Relaxed structures: P-1 CaGe2O5(100) on P63/mmc SrIn2P2(0001)

2 cells of CaGe2O5(100) on 5 of SrIn2P2(0001), with [001] along [1-100]; the film is strained by +4.7% and −4.8% in the plane and +0.5% along its normal. The learned potential PET-MAD placed the film on the substrate, for up to three pairs of terminations. DFT then relaxed up to 6 Å on each side of the interface, with the rest of the substrate held and the rest of the film rigid, and the same atoms of each slab alone.

The strained slab of P-1 CaGe2O5(100) alone (16 Ca, 32 Ge and 80 O atoms), relaxed in r2SCAN+rVV10:
128
Lattice="0 7.1145 0 -10.269 -3.5573 0 0 0 33.6" pbc="T T F"
O -6.319 -1.419 7.071
O -1.184 0.36 7.071
Ca -9.19 -2.952 7.297
Ca -4.055 -1.173 7.298
O -9.311 -0.992 8.172
O -4.177 0.787 8.172
Ca -6.493 0.805 8.393
Ca -1.358 2.584 8.393
O -7.409 3.176 8.396
O -2.275 4.955 8.396
Ge -6.426 4.647 8.477
Ge -1.291 6.426 8.476
O -9.903 2.344 8.624
O -4.769 4.122 8.623
O -6.971 -1.342 9.718
O -1.837 0.437 9.718
O -8.168 0.911 9.84
O -3.034 2.689 9.84
Ge -8.792 -0.887 9.921
Ge -3.658 0.891 9.921
O -9.298 -2.732 10.137
O -4.163 -0.954 10.138
Ge -8.732 2.63 10.052
Ge -3.598 4.408 10.052
O -5.429 1.27 10.424
O -0.295 3.049 10.424
O -7.457 3.038 11.341
O -2.323 4.817 11.341
O -9.948 2.183 11.481
O -4.814 3.962 11.481
Ge -5.809 2.526 11.576
Ge -0.675 4.305 11.575
Ca -5.871 -0.885 11.708
Ca -0.737 0.894 11.708
O -8.337 -0.635 11.889
O -3.203 1.143 11.889
O -5.919 1.643 13.097
O -0.784 3.422 13.097
Ca -8.345 1.972 13.29
Ca -3.211 3.751 13.29
Ge -8.418 -1.462 13.438
Ge -3.283 0.317 13.438
O -9.418 -2.899 13.509
O -4.284 -1.12 13.509
O -6.764 -1.943 13.662
O -1.63 -0.165 13.662
O -8.814 -0.221 14.615
O -3.679 1.558 14.615
O -10.093 1.95 14.714
O -4.959 3.729 14.714
Ge -5.473 -1.614 14.983
Ge -0.338 0.165 14.983
Ge -5.473 1.944 14.983
Ge -0.338 3.722 14.983
O -5.987 0.158 15.251
O -0.852 1.937 15.251
O -7.266 2.33 15.35
O -2.132 4.108 15.35
O -9.315 -3.06 16.303
O -4.181 -1.282 16.303
O -6.663 -2.107 16.457
O -1.528 -0.328 16.457
Ge -7.662 3.571 16.527
Ge -2.528 5.35 16.527
Ca -7.735 0.14 16.674
Ca -2.601 1.918 16.674
O -10.16 0.466 16.869
O -5.025 2.245 16.869
O -7.779 2.679 18.055
O -2.645 4.457 18.055
Ca -10.206 3.008 18.249
Ca -5.071 4.787 18.249
Ge -5.144 1.352 18.396
Ge -0.009 3.131 18.396
O -6.144 -0.085 18.468
O -1.01 1.694 18.468
O -8.625 -0.908 18.621
O -3.491 0.871 18.621
O -5.54 2.593 19.574
O -0.405 4.372 19.574
O -6.819 -2.35 19.673
O -1.685 -0.572 19.673
Ge -7.333 -0.578 19.941
Ge -2.199 1.2 19.941
Ge -7.333 2.979 19.942
Ge -2.199 4.758 19.942
O -7.847 1.194 20.209
O -2.713 2.973 20.209
O -9.127 3.365 20.308
O -3.992 5.144 20.308
O -6.041 -0.246 21.261
O -0.907 1.533 21.261
Ge -9.522 -2.49 21.457
O -8.537 -1.037 21.459
Ge -4.387 -0.712 21.457
O -3.403 0.742 21.459
Ca -9.56 1.187 21.697
Ca -4.425 2.966 21.697
O -6.808 3.198 21.723
O -1.673 4.977 21.723
O -9.644 3.735 22.983
O -4.509 5.513 22.983
Ca -6.958 -0.918 23.381
Ca -1.823 0.86 23.381
Ge -6.981 2.653 23.363
Ge -1.846 4.432 23.363
O -5.405 2.015 23.708
O -0.27 3.794 23.708
O -8.09 1.339 23.807
O -2.955 3.118 23.807
O -7.304 4.073 24.266
O -2.169 5.851 24.266
Ge -9.11 -2.82 24.699
Ge -3.976 -1.042 24.699
O -8.677 -1.123 24.775
O -3.543 0.656 24.775
O -5.672 -0.442 25.15
O -0.537 1.337 25.15
Ge -5.22 1.27 25.395
Ge -0.085 3.048 25.395
Ge -8.339 1.526 25.701
Ge -3.205 3.304 25.701
O -9.236 3 25.828
O -4.101 4.779 25.828
O -6.728 1.761 26.236
O -1.593 3.54 26.236
O -9.398 0.466 26.534
O -4.264 2.244 26.534
